Relaxed structures from a DFT study of an adlayer of CN on Ni-terminated δ-Ni2Si(100) (axes b < a < c)

They can include metastable forms and reference structures, such as a clean host or a free molecule. Learned potentials proposed many of the starting structures, and made any amorphous part.

A slab (C4N4Ni48Si24), relaxed in rev-vdW-DF2 with the first 32 atoms held:
80
Lattice="10.2355 0 0 -0.551 10.2207 0 0 0 22.5" pbc="T T F"
Ni 0.311 1.679 6
Ni 7.85 4.234 6
Ni 5.154 6.789 6
Ni 2.457 9.344 6
Ni 4.737 0.949 6.646
Ni 2.041 3.504 6.646
Ni 9.58 6.059 6.646
Ni 6.883 8.614 6.646
Si 9.008 0.055 6.872
Si 6.311 2.61 6.872
Si 3.615 5.165 6.872
Si 0.918 7.72 6.872
Si 2.542 1.332 7.232
Si -0.155 3.887 7.232
Si 7.384 6.443 7.232
Si 4.687 8.998 7.232
Ni 8.507 2.226 7.459
Ni 5.81 4.782 7.459
Ni 3.114 7.337 7.459
Ni 0.417 9.892 7.459
Ni 6.777 0.401 8.104
Ni 4.081 2.956 8.104
Ni 1.384 5.511 8.104
Ni 8.923 8.067 8.104
Ni 0.762 2.154 8.508
Ni 8.3 4.709 8.508
Ni 5.604 7.264 8.508
Ni 2.907 9.819 8.508
Ni 9.268 0.329 9.154
Ni 6.571 2.884 9.154
Ni 3.874 5.439 9.154
Ni 1.178 7.994 9.154
Si 4.996 1.216 9.304
Si 2.295 3.775 9.314
Si 7.139 8.872 9.318
Si 9.826 6.335 9.359
Si 8.733 2.479 9.774
Si 6.041 5.022 9.77
Si 3.35 7.569 9.764
Si 0.657 10.151 9.755
Ni 2.792 1.599 9.897
Ni 0.077 4.148 9.901
Ni 7.62 6.684 9.948
Ni 4.929 9.238 9.905
Ni 7.192 0.826 10.564
Ni 4.548 3.404 10.614
Ni 1.759 5.955 10.603
Ni 9.349 8.515 10.555
Ni 7.869 4.319 11.041
Ni 5.233 6.81 11.049
Ni 2.513 9.39 11.015
Ni 0.374 1.759 11.052
Ni 4.747 0.91 11.537
Ni 2.047 3.506 11.548
Ni 9.575 6.071 11.648
Ni 6.887 8.602 11.567
Si 9.01 0.058 11.935
Si 3.585 5.154 11.936
Si 0.911 7.734 11.942
Si 6.239 2.496 12.147
Si 2.574 1.278 12.177
Ni 8.475 2.223 12.208
Si -0.193 3.866 12.181
Ni 3.104 7.326 12.204
Si 4.669 8.983 12.211
Ni 0.425 9.906 12.205
Si 7.38 6.46 12.292
Ni 5.733 4.68 12.385
Ni 6.733 0.352 13.006
Ni 4.031 2.796 13.038
Ni 8.9 8.122 13.039
Ni 1.371 5.337 13.133
C 6.7 5.743 13.889
C 2.342 4.12 14.118
C -0.368 6.919 14.053
C 7.707 9.035 14.127
N 6.02 5.009 14.531
N 3.046 3.299 14.623
N 0.334 6.163 14.649
N 6.863 9.72 14.618

A slab (C5N5Ni48Si24), relaxed in rev-vdW-DF2 with the first 32 atoms held:
82
Lattice="10.2355 0 0 -0.551 10.2207 0 0 0 22.5" pbc="T T F"
Ni 0.311 1.679 6
Ni 7.85 4.234 6
Ni 5.154 6.789 6
Ni 2.457 9.344 6
Ni 4.737 0.949 6.646
Ni 2.041 3.504 6.646
Ni 9.58 6.059 6.646
Ni 6.883 8.614 6.646
Si 9.008 0.055 6.872
Si 6.311 2.61 6.872
Si 3.615 5.165 6.872
Si 0.918 7.72 6.872
Si 2.542 1.332 7.232
Si -0.155 3.887 7.232
Si 7.384 6.443 7.232
Si 4.687 8.998 7.232
Ni 8.507 2.226 7.459
Ni 5.81 4.782 7.459
Ni 3.114 7.337 7.459
Ni 0.417 9.892 7.459
Ni 6.777 0.401 8.104
Ni 4.081 2.956 8.104
Ni 1.384 5.511 8.104
Ni 8.923 8.067 8.104
Ni 0.762 2.154 8.508
Ni 8.3 4.709 8.508
Ni 5.604 7.264 8.508
Ni 2.907 9.819 8.508
Ni 9.268 0.329 9.154
Ni 6.571 2.884 9.154
Ni 3.874 5.439 9.154
Ni 1.178 7.994 9.154
Si 4.999 1.206 9.326
Si 9.822 6.334 9.316
Si 7.132 8.875 9.332
Si 2.301 3.777 9.364
Si 8.748 2.479 9.771
Si 6.034 5.022 9.771
Si 3.348 7.577 9.768
Si 0.657 10.146 9.768
Ni 2.788 1.6 9.903
Ni 0.099 4.147 9.899
Ni 7.615 6.682 9.944
Ni 4.92 9.242 9.943
Ni 7.228 0.812 10.554
Ni 4.528 3.365 10.63
Ni 1.779 5.981 10.598
Ni 9.309 8.54 10.554
Ni 0.393 1.763 11.044
Ni 7.87 4.311 11.028
Ni 5.213 6.846 10.995
Ni 2.537 9.378 11.019
Ni 4.758 0.903 11.574
Ni 9.537 6.068 11.56
Ni 6.902 8.621 11.606
Ni 2.072 3.51 11.661
Si 3.613 5.171 11.81
Si 0.882 7.716 11.937
Si 6.311 2.565 11.969
Si 8.984 0.017 12.171
Si 2.56 1.266 12.178
Ni 8.515 2.222 12.195
Si 10.015 3.879 12.167
Ni 0.424 9.898 12.193
Ni 5.73 4.707 12.335
Si 7.369 6.545 12.311
Ni 3.049 7.264 12.322
Si 4.803 8.981 12.309
Ni 6.848 0.438 12.994
Ni 8.977 8.117 12.997
Ni 1.191 5.43 13.086
Ni 4.06 2.697 13.186
C 6.683 5.741 13.859
C 4.032 8.26 13.857
C 2.188 4.207 14.033
C 5.132 1.577 14.188
C 0.05 6.419 14.158
N 5.996 4.996 14.479
N 3.327 7.538 14.483
N 2.908 3.455 14.61
N 9.494 7.183 14.62
N 5.932 0.832 14.666

A slab (C5N5Ni48Si24), relaxed in rev-vdW-DF2 with the first 32 atoms held:
82
Lattice="10.2355 0 0 -0.551 10.2207 0 0 0 22.5" pbc="T T F"
Ni 0.311 1.679 6
Ni 7.85 4.234 6
Ni 5.154 6.789 6
Ni 2.457 9.344 6
Ni 4.737 0.949 6.646
Ni 2.041 3.504 6.646
Ni 9.58 6.059 6.646
Ni 6.883 8.614 6.646
Si 9.008 0.055 6.872
Si 6.311 2.61 6.872
Si 3.615 5.165 6.872
Si 0.918 7.72 6.872
Si 2.542 1.332 7.232
Si -0.155 3.887 7.232
Si 7.384 6.443 7.232
Si 4.687 8.998 7.232
Ni 8.507 2.226 7.459
Ni 5.81 4.782 7.459
Ni 3.114 7.337 7.459
Ni 0.417 9.892 7.459
Ni 6.777 0.401 8.104
Ni 4.081 2.956 8.104
Ni 1.384 5.511 8.104
Ni 8.923 8.067 8.104
Ni 0.762 2.154 8.508
Ni 8.3 4.709 8.508
Ni 5.604 7.264 8.508
Ni 2.907 9.819 8.508
Ni 9.268 0.329 9.154
Ni 6.571 2.884 9.154
Ni 3.874 5.439 9.154
Ni 1.178 7.994 9.154
Si 4.994 1.224 9.296
Si 2.298 3.783 9.32
Si 9.827 6.329 9.31
Si 7.142 8.87 9.389
Si 8.73 2.482 9.738
Si 0.68 10.155 9.705
Si 6.044 5.021 9.794
Si 3.343 7.585 9.791
Ni 2.796 1.596 9.889
Ni 0.07 4.141 9.902
Ni 4.938 9.252 9.907
Ni 7.621 6.696 9.965
Ni 7.177 0.88 10.623
Ni 4.496 3.431 10.609
Ni 1.775 5.941 10.566
Ni 9.446 8.522 10.596
Ni 0.336 1.696 10.932
Ni 5.236 6.833 11.041
Ni 7.878 4.194 11.092
Ni 2.39 9.41 11.117
Ni 4.71 0.939 11.513
Ni 1.962 3.475 11.546
Ni 9.555 6.04 11.546
Si 9.023 0.048 11.681
Ni 6.88 8.624 11.72
Si 6.286 2.542 12.045
Si 0.89 7.733 12.044
Si 2.481 1.341 12.164
Si -0.192 3.859 12.21
Si 3.473 5.061 12.154
Ni 3.083 7.282 12.207
Si 4.594 8.955 12.166
Si 7.382 6.386 12.275
Ni 5.693 4.686 12.361
Ni 8.545 2.139 12.464
Ni 0.348 9.957 12.565
Ni 3.918 2.881 13.028
Ni 1.305 5.449 13.008
Ni 8.937 7.983 13.048
Ni 6.495 0.353 13.167
C 9.613 1.359 13.76
C 6.701 5.692 13.883
C 7.51 8.787 13.919
N 0.265 0.688 14.193
C 5.259 1.271 14.171
C -0.351 6.863 14.17
N 5.992 4.991 14.528
N 0.385 6.04 14.621
N 6.728 9.393 14.586
N 4.389 1.93 14.653

A slab (C5N5Ni48Si24), relaxed in rev-vdW-DF2 with the first 32 atoms held:
82
Lattice="10.2355 0 0 -0.551 10.2207 0 0 0 22.5" pbc="T T F"
Ni 0.311 1.679 6
Ni 7.85 4.234 6
Ni 5.154 6.789 6
Ni 2.457 9.344 6
Ni 4.737 0.949 6.646
Ni 2.041 3.504 6.646
Ni 9.58 6.059 6.646
Ni 6.883 8.614 6.646
Si 9.008 0.055 6.872
Si 6.311 2.61 6.872
Si 3.615 5.165 6.872
Si 0.918 7.72 6.872
Si 2.542 1.332 7.232
Si -0.155 3.887 7.232
Si 7.384 6.443 7.232
Si 4.687 8.998 7.232
Ni 8.507 2.226 7.459
Ni 5.81 4.782 7.459
Ni 3.114 7.337 7.459
Ni 0.417 9.892 7.459
Ni 6.777 0.401 8.104
Ni 4.081 2.956 8.104
Ni 1.384 5.511 8.104
Ni 8.923 8.067 8.104
Ni 0.762 2.154 8.508
Ni 8.3 4.709 8.508
Ni 5.604 7.264 8.508
Ni 2.907 9.819 8.508
Ni 9.268 0.329 9.154
Ni 6.571 2.884 9.154
Ni 3.874 5.439 9.154
Ni 1.178 7.994 9.154
Si 4.991 1.219 9.315
Si 9.825 6.32 9.331
Si 7.145 8.873 9.317
Si 2.289 3.783 9.37
Si 8.735 2.47 9.777
Si 6.043 5.011 9.767
Si 3.362 7.59 9.759
Si 0.65 10.153 9.767
Ni 2.782 1.604 9.899
Ni 0.083 4.131 9.947
Ni 7.618 6.677 9.942
Ni 4.938 9.262 9.895
Ni 7.251 0.816 10.606
Ni 4.473 3.423 10.629
Ni 1.781 5.966 10.551
Ni 9.345 8.501 10.552
Ni 0.335 1.775 11.037
Ni 7.899 4.279 11.007
Ni 5.243 6.799 11.015
Ni 2.523 9.425 11.033
Ni 4.742 0.932 11.552
Ni 9.564 6.051 11.598
Ni 6.904 8.574 11.57
Ni 2.028 3.524 11.668
Si 6.279 2.566 11.887
Si 3.592 5.189 11.92
Si 0.929 7.735 11.933
Si 8.398 10.188 12.135
Si 2.505 1.308 12.171
Ni 3.128 7.352 12.175
Si 4.742 8.919 12.181
Ni 0.401 9.907 12.193
Si -0.182 3.923 12.292
Ni 5.739 4.685 12.349
Si 7.412 6.491 12.31
Ni 8.422 2.146 12.352
Ni 6.732 0.254 13.037
Ni 1.358 5.577 13.039
Ni 8.984 8.103 12.993
Ni 4.022 2.726 13.162
C 9.359 3.199 13.88
C 6.729 5.697 13.865
C 2.272 4.313 14.023
C 5.002 1.506 14.13
C 0.182 6.505 14.131
N 8.664 2.463 14.503
N 6.048 4.94 14.48
N 5.728 0.698 14.622
N 2.92 3.516 14.63
N 9.586 7.213 14.615

A slab (C5N5Ni48Si24), relaxed in rev-vdW-DF2 with the first 32 atoms held:
82
Lattice="10.2355 0 0 -0.551 10.2207 0 0 0 22.5" pbc="T T F"
Ni 0.311 1.679 6
Ni 7.85 4.234 6
Ni 5.154 6.789 6
Ni 2.457 9.344 6
Ni 4.737 0.949 6.646
Ni 2.041 3.504 6.646
Ni 9.58 6.059 6.646
Ni 6.883 8.614 6.646
Si 9.008 0.055 6.872
Si 6.311 2.61 6.872
Si 3.615 5.165 6.872
Si 0.918 7.72 6.872
Si 2.542 1.332 7.232
Si -0.155 3.887 7.232
Si 7.384 6.443 7.232
Si 4.687 8.998 7.232
Ni 8.507 2.226 7.459
Ni 5.81 4.782 7.459
Ni 3.114 7.337 7.459
Ni 0.417 9.892 7.459
Ni 6.777 0.401 8.104
Ni 4.081 2.956 8.104
Ni 1.384 5.511 8.104
Ni 8.923 8.067 8.104
Ni 0.762 2.154 8.508
Ni 8.3 4.709 8.508
Ni 5.604 7.264 8.508
Ni 2.907 9.819 8.508
Ni 9.268 0.329 9.154
Ni 6.571 2.884 9.154
Ni 3.874 5.439 9.154
Ni 1.178 7.994 9.154
Si 4.996 1.221 9.289
Si 2.299 3.781 9.333
Si 9.829 6.336 9.345
Si 7.138 8.864 9.332
Si 8.745 2.484 9.741
Si 0.675 10.161 9.703
Si 6.049 5.019 9.785
Si 3.339 7.584 9.779
Ni 2.795 1.599 9.892
Ni 0.077 4.149 9.902
Ni 4.935 9.25 9.903
Ni 7.628 6.681 9.964
Ni 7.195 0.907 10.599
Ni 4.53 3.402 10.609
Ni 1.745 5.957 10.607
Ni 9.446 8.531 10.597
Ni 0.357 1.706 10.965
Ni 7.866 4.182 11.086
Ni 5.215 6.817 11.053
Ni 2.382 9.392 11.077
Ni 4.737 0.91 11.511
Ni 2.008 3.471 11.569
Ni 9.559 6.056 11.614
Ni 6.875 8.592 11.595
Si 9.004 0.037 11.725
Si 3.558 5.145 11.933
Si 0.876 7.747 12.053
Si 2.58 1.266 12.164
Si 6.262 2.481 12.176
Si 10.018 3.868 12.174
Ni 3.071 7.315 12.216
Si 4.61 8.975 12.185
Si 7.365 6.409 12.28
Ni 5.71 4.667 12.369
Ni 8.557 2.142 12.488
Ni 0.367 9.969 12.575
Ni 6.642 0.312 13.021
Ni 4.03 2.786 13.029
Ni 8.869 8.059 13.048
Ni 1.336 5.331 13.129
C 9.655 1.392 13.774
C 6.687 5.704 13.885
C 2.309 4.1 14.097
C 9.825 6.891 14.101
C 7.544 8.873 14.056
N 0.314 0.726 14.2
N 6.001 4.978 14.527
N 3.025 3.287 14.597
N 6.687 9.53 14.561
N 0.286 6.112 14.673

A slab (C6N6Ni48Si24), relaxed in rev-vdW-DF2 with the first 32 atoms held:
84
Lattice="10.2355 0 0 -0.551 10.2207 0 0 0 22.5" pbc="T T F"
Ni 0.311 1.679 6
Ni 7.85 4.234 6
Ni 5.154 6.789 6
Ni 2.457 9.344 6
Ni 4.737 0.949 6.646
Ni 2.041 3.504 6.646
Ni 9.58 6.059 6.646
Ni 6.883 8.614 6.646
Si 9.008 0.055 6.872
Si 6.311 2.61 6.872
Si 3.615 5.165 6.872
Si 0.918 7.72 6.872
Si 2.542 1.332 7.232
Si -0.155 3.887 7.232
Si 7.384 6.443 7.232
Si 4.687 8.998 7.232
Ni 8.507 2.226 7.459
Ni 5.81 4.782 7.459
Ni 3.114 7.337 7.459
Ni 0.417 9.892 7.459
Ni 6.777 0.401 8.104
Ni 4.081 2.956 8.104
Ni 1.384 5.511 8.104
Ni 8.923 8.067 8.104
Ni 0.762 2.154 8.508
Ni 8.3 4.709 8.508
Ni 5.604 7.264 8.508
Ni 2.907 9.819 8.508
Ni 9.268 0.329 9.154
Ni 6.571 2.884 9.154
Ni 3.874 5.439 9.154
Ni 1.178 7.994 9.154
Si 4.999 1.21 9.34
Si 9.824 6.327 9.338
Si 7.135 8.878 9.34
Si 2.295 3.78 9.373
Si 8.748 2.483 9.766
Si 6.029 5.024 9.774
Si 3.357 7.585 9.767
Si 0.66 10.143 9.765
Ni 2.786 1.599 9.905
Ni 0.094 4.142 9.93
Ni 7.616 6.684 9.948
Ni 4.933 9.257 9.945
Ni 7.267 0.846 10.593
Ni 4.503 3.374 10.626
Ni 1.789 5.985 10.585
Ni 9.319 8.52 10.551
Ni 0.367 1.753 11.007
Ni 7.879 4.305 10.983
Ni 5.214 6.85 10.995
Ni 2.547 9.384 11.02
Ni 4.757 0.91 11.593
Ni 9.535 6.049 11.596
Ni 6.906 8.619 11.614
Ni 2.036 3.489 11.667
Si 3.584 5.152 11.854
Si 0.894 7.713 11.932
Si 6.299 2.57 11.952
Si 8.987 0.014 12.161
Si 2.546 1.273 12.186
Si 10.016 3.878 12.244
Ni 0.425 9.894 12.174
Ni 8.492 2.221 12.295
Ni 5.731 4.713 12.308
Si 7.382 6.542 12.317
Ni 3.062 7.266 12.316
Si 4.805 8.986 12.312
Ni 6.843 0.415 13.035
Ni 8.988 8.123 13
Ni 1.242 5.455 13.065
Ni 4.052 2.721 13.181
C 6.69 5.719 13.848
C 4.044 8.254 13.857
C 8.996 2.891 13.954
C 2.224 4.258 14.057
C 0.09 6.434 14.138
C 5.1 1.574 14.176
N 5.997 4.96 14.444
N 3.349 7.52 14.481
N 2.942 3.498 14.626
N 9.531 7.191 14.606
N 5.885 0.821 14.668
N 9.319 3.347 14.991

A slab (C6N6Ni48Si24), relaxed in rev-vdW-DF2 with the first 32 atoms held:
84
Lattice="10.2355 0 0 -0.551 10.2207 0 0 0 22.5" pbc="T T F"
Ni 0.311 1.679 6
Ni 7.85 4.234 6
Ni 5.154 6.789 6
Ni 2.457 9.344 6
Ni 4.737 0.949 6.646
Ni 2.041 3.504 6.646
Ni 9.58 6.059 6.646
Ni 6.883 8.614 6.646
Si 9.008 0.055 6.872
Si 6.311 2.61 6.872
Si 3.615 5.165 6.872
Si 0.918 7.72 6.872
Si 2.542 1.332 7.232
Si -0.155 3.887 7.232
Si 7.384 6.443 7.232
Si 4.687 8.998 7.232
Ni 8.507 2.226 7.459
Ni 5.81 4.782 7.459
Ni 3.114 7.337 7.459
Ni 0.417 9.892 7.459
Ni 6.777 0.401 8.104
Ni 4.081 2.956 8.104
Ni 1.384 5.511 8.104
Ni 8.923 8.067 8.104
Ni 0.762 2.154 8.508
Ni 8.3 4.709 8.508
Ni 5.604 7.264 8.508
Ni 2.907 9.819 8.508
Ni 9.268 0.329 9.154
Ni 6.571 2.884 9.154
Ni 3.874 5.439 9.154
Ni 1.178 7.994 9.154
Si 4.988 1.21 9.345
Si 9.824 6.333 9.331
Si 7.132 8.876 9.333
Si 2.306 3.767 9.384
Si 8.755 2.477 9.766
Si 6.042 5.032 9.772
Si 3.344 7.583 9.774
Si 0.658 10.143 9.776
Ni 0.101 4.149 9.896
Ni 7.625 6.691 9.945
Ni 4.921 9.248 9.936
Ni 2.784 1.595 9.951
Ni 7.201 0.826 10.547
Ni 4.536 3.376 10.614
Ni 1.795 5.95 10.591
Ni 9.323 8.562 10.584
Ni 0.414 1.742 11.018
Ni 7.896 4.31 11.014
Ni 5.208 6.869 10.984
Ni 2.529 9.412 10.988
Ni 4.765 0.914 11.619
Ni 9.543 6.06 11.584
Ni 6.883 8.626 11.606
Ni 2.086 3.489 11.703
Si 3.623 5.173 11.826
Si 0.887 7.697 11.879
Si 6.334 2.593 11.954
Si 8.967 0.016 12.103
Ni 8.527 2.216 12.173
Si -0.194 3.852 12.168
Si 2.623 1.314 12.294
Ni 5.765 4.753 12.283
Si 7.368 6.554 12.311
Ni 3.044 7.277 12.301
Si 4.785 9.001 12.313
Ni 0.395 9.847 12.287
Ni 6.863 0.441 12.997
Ni 8.936 8.103 13.036
Ni 1.212 5.419 13.076
Ni 4.199 2.835 13.174
C 1.896 0.59 13.868
C 6.676 5.747 13.857
C 4 8.276 13.851
C 2.249 4.228 14.019
C 0.021 6.357 14.129
C 5.208 1.658 14.175
N 5.985 4.998 14.467
N 3.277 7.559 14.464
N 0.617 10.095 14.475
N 3.008 3.526 14.612
N 9.436 7.086 14.598
N 5.968 0.878 14.665

A slab (C6N6Ni48Si24), relaxed in rev-vdW-DF2 with the first 32 atoms held:
84
Lattice="10.2355 0 0 -0.551 10.2207 0 0 0 22.5" pbc="T T F"
Ni 0.311 1.679 6
Ni 7.85 4.234 6
Ni 5.154 6.789 6
Ni 2.457 9.344 6
Ni 4.737 0.949 6.646
Ni 2.041 3.504 6.646
Ni 9.58 6.059 6.646
Ni 6.883 8.614 6.646
Si 9.008 0.055 6.872
Si 6.311 2.61 6.872
Si 3.615 5.165 6.872
Si 0.918 7.72 6.872
Si 2.542 1.332 7.232
Si -0.155 3.887 7.232
Si 7.384 6.443 7.232
Si 4.687 8.998 7.232
Ni 8.507 2.226 7.459
Ni 5.81 4.782 7.459
Ni 3.114 7.337 7.459
Ni 0.417 9.892 7.459
Ni 6.777 0.401 8.104
Ni 4.081 2.956 8.104
Ni 1.384 5.511 8.104
Ni 8.923 8.067 8.104
Ni 0.762 2.154 8.508
Ni 8.3 4.709 8.508
Ni 5.604 7.264 8.508
Ni 2.907 9.819 8.508
Ni 9.268 0.329 9.154
Ni 6.571 2.884 9.154
Ni 3.874 5.439 9.154
Ni 1.178 7.994 9.154
Si 4.992 1.208 9.346
Si 9.825 6.334 9.328
Si 7.135 8.879 9.34
Si 2.304 3.771 9.379
Si 8.745 2.48 9.768
Si 6.041 5.03 9.771
Si 3.349 7.571 9.772
Si 0.661 10.146 9.762
Ni 2.783 1.595 9.937
Ni 0.098 4.146 9.9
Ni 7.628 6.696 9.945
Ni 4.92 9.243 9.946
Ni 7.206 0.821 10.551
Ni 4.53 3.372 10.619
Ni 1.788 5.959 10.595
Ni 9.339 8.578 10.589
Ni 0.386 1.741 11.007
Ni 7.878 4.319 11.024
Ni 5.217 6.849 10.996
Ni 2.531 9.384 10.977
Ni 4.74 0.897 11.609
Ni 9.542 6.067 11.577
Ni 6.899 8.627 11.613
Ni 2.056 3.476 11.68
Si 3.599 5.148 11.842
Si 0.886 7.704 11.922
Si 6.307 2.574 11.969
Si 8.98 0.022 12.163
Ni 8.511 2.223 12.177
Si 10.025 3.865 12.174
Si 2.56 1.265 12.258
Ni 5.735 4.72 12.322
Si 7.372 6.551 12.313
Ni 3.053 7.264 12.301
Si 4.799 8.992 12.316
Ni 0.423 9.874 12.285
Ni 6.852 0.446 12.998
Ni 8.954 8.111 13.033
Ni 1.202 5.429 13.085
Ni 4.096 2.747 13.17
C 4.013 8.262 13.848
C 6.686 5.743 13.855
C 1.615 0.169 13.951
C 2.24 4.27 14.065
C 5.142 1.605 14.173
C 0.036 6.394 14.152
N 6.003 4.992 14.473
N 3.297 7.533 14.453
N 3.019 3.559 14.614
N 9.473 7.142 14.626
N 5.933 0.854 14.659
N 2.045 0.473 15.005

A slab (C6N6Ni48Si24), relaxed in rev-vdW-DF2 with the first 32 atoms held:
84
Lattice="10.2355 0 0 -0.551 10.2207 0 0 0 22.5" pbc="T T F"
Ni 0.311 1.679 6
Ni 7.85 4.234 6
Ni 5.154 6.789 6
Ni 2.457 9.344 6
Ni 4.737 0.949 6.646
Ni 2.041 3.504 6.646
Ni 9.58 6.059 6.646
Ni 6.883 8.614 6.646
Si 9.008 0.055 6.872
Si 6.311 2.61 6.872
Si 3.615 5.165 6.872
Si 0.918 7.72 6.872
Si 2.542 1.332 7.232
Si -0.155 3.887 7.232
Si 7.384 6.443 7.232
Si 4.687 8.998 7.232
Ni 8.507 2.226 7.459
Ni 5.81 4.782 7.459
Ni 3.114 7.337 7.459
Ni 0.417 9.892 7.459
Ni 6.777 0.401 8.104
Ni 4.081 2.956 8.104
Ni 1.384 5.511 8.104
Ni 8.923 8.067 8.104
Ni 0.762 2.154 8.508
Ni 8.3 4.709 8.508
Ni 5.604 7.264 8.508
Ni 2.907 9.819 8.508
Ni 9.268 0.329 9.154
Ni 6.571 2.884 9.154
Ni 3.874 5.439 9.154
Ni 1.178 7.994 9.154
Si 4.996 1.211 9.328
Si 9.825 6.332 9.324
Si 7.122 8.864 9.303
Si 2.308 3.784 9.373
Si 8.76 2.496 9.736
Si 0.676 10.157 9.731
Si 6.046 5.012 9.783
Si 3.34 7.587 9.782
Ni 2.792 1.606 9.904
Ni 0.105 4.154 9.904
Ni 7.623 6.674 9.949
Ni 4.914 9.248 9.95
Ni 7.215 0.899 10.562
Ni 4.537 3.355 10.644
Ni 1.766 5.99 10.61
Ni 9.399 8.535 10.568
Ni 0.366 1.726 10.98
Ni 5.206 6.832 10.988
Ni 7.896 4.213 11.064
Ni 2.444 9.4 11.052
Ni 4.786 0.892 11.582
Ni 9.531 6.088 11.578
Ni 6.878 8.592 11.569
Ni 2.057 3.485 11.668
Si 8.976 0.018 11.779
Si 3.602 5.163 11.807
Si 6.345 2.553 12.036
Si 0.875 7.756 11.997
Si 2.593 1.262 12.168
Si 10.018 3.899 12.163
Ni 5.727 4.698 12.337
Si 7.36 6.534 12.304
Ni 3.047 7.269 12.311
Si 4.805 8.979 12.314
Ni 8.597 2.193 12.479
Ni 0.397 9.96 12.499
Ni 6.909 0.378 12.997
Ni 8.914 8.159 12.998
Ni 1.195 5.427 13.091
Ni 4.079 2.68 13.199
C 9.544 1.279 13.782
C 6.676 5.746 13.858
C 4.039 8.248 13.857
C 2.183 4.195 14.034
C -0.001 6.385 14.129
N 0.148 0.513 14.158
C 5.118 1.513 14.183
N 5.976 5.011 14.476
N 3.348 7.51 14.481
N 5.916 0.75 14.632
N 2.912 3.443 14.599
N 9.416 7.138 14.565

A slab (C7N7Ni48Si24), relaxed in rev-vdW-DF2 with the first 32 atoms held:
86
Lattice="10.2355 0 0 -0.551 10.2207 0 0 0 22.5" pbc="T T F"
Ni 0.311 1.679 6
Ni 7.85 4.234 6
Ni 5.154 6.789 6
Ni 2.457 9.344 6
Ni 4.737 0.949 6.646
Ni 2.041 3.504 6.646
Ni 9.58 6.059 6.646
Ni 6.883 8.614 6.646
Si 9.008 0.055 6.872
Si 6.311 2.61 6.872
Si 3.615 5.165 6.872
Si 0.918 7.72 6.872
Si 2.542 1.332 7.232
Si -0.155 3.887 7.232
Si 7.384 6.443 7.232
Si 4.687 8.998 7.232
Ni 8.507 2.226 7.459
Ni 5.81 4.782 7.459
Ni 3.114 7.337 7.459
Ni 0.417 9.892 7.459
Ni 6.777 0.401 8.104
Ni 4.081 2.956 8.104
Ni 1.384 5.511 8.104
Ni 8.923 8.067 8.104
Ni 0.762 2.154 8.508
Ni 8.3 4.709 8.508
Ni 5.604 7.264 8.508
Ni 2.907 9.819 8.508
Ni 9.268 0.329 9.154
Ni 6.571 2.884 9.154
Ni 3.874 5.439 9.154
Ni 1.178 7.994 9.154
Si 9.827 6.328 9.348
Si 7.136 8.88 9.348
Si 4.993 1.211 9.36
Si 2.298 3.772 9.4
Si 8.744 2.481 9.766
Si 6.035 5.03 9.774
Si 3.357 7.58 9.771
Si 0.66 10.142 9.763
Ni 2.781 1.593 9.942
Ni 0.092 4.141 9.934
Ni 7.627 6.695 9.949
Ni 4.932 9.256 9.949
Ni 7.244 0.848 10.587
Ni 4.508 3.379 10.617
Ni 1.796 5.964 10.583
Ni 9.341 8.557 10.584
Ni 0.37 1.742 10.974
Ni 7.885 4.307 10.98
Ni 5.218 6.852 10.995
Ni 2.534 9.389 10.977
Ni 4.739 0.899 11.626
Ni 9.533 6.049 11.608
Ni 6.898 8.617 11.623
Ni 2.028 3.461 11.713
Si 3.584 5.141 11.864
Si 0.891 7.7 11.92
Si 6.296 2.573 11.955
Si 8.976 0.011 12.142
Si 2.553 1.27 12.269
Ni 8.493 2.213 12.272
Si 10.023 3.87 12.251
Ni 5.739 4.721 12.3
Si 7.381 6.542 12.324
Ni 3.061 7.268 12.295
Si 4.797 8.991 12.322
Ni 0.414 9.875 12.261
Ni 6.845 0.417 13.037
Ni 8.961 8.113 13.036
Ni 1.244 5.462 13.063
Ni 4.096 2.764 13.169
C 1.605 0.194 13.919
C 9.026 2.87 13.924
C 6.695 5.711 13.851
C 4.01 8.262 13.852
C 2.262 4.29 14.051
C 0.073 6.409 14.14
C 5.117 1.599 14.17
N 6.011 4.942 14.446
N 3.292 7.532 14.454
N 3.028 3.58 14.621
N 9.503 7.148 14.617
N 5.89 0.837 14.666
N 9.371 3.34 14.949
N 2.061 0.513 14.959
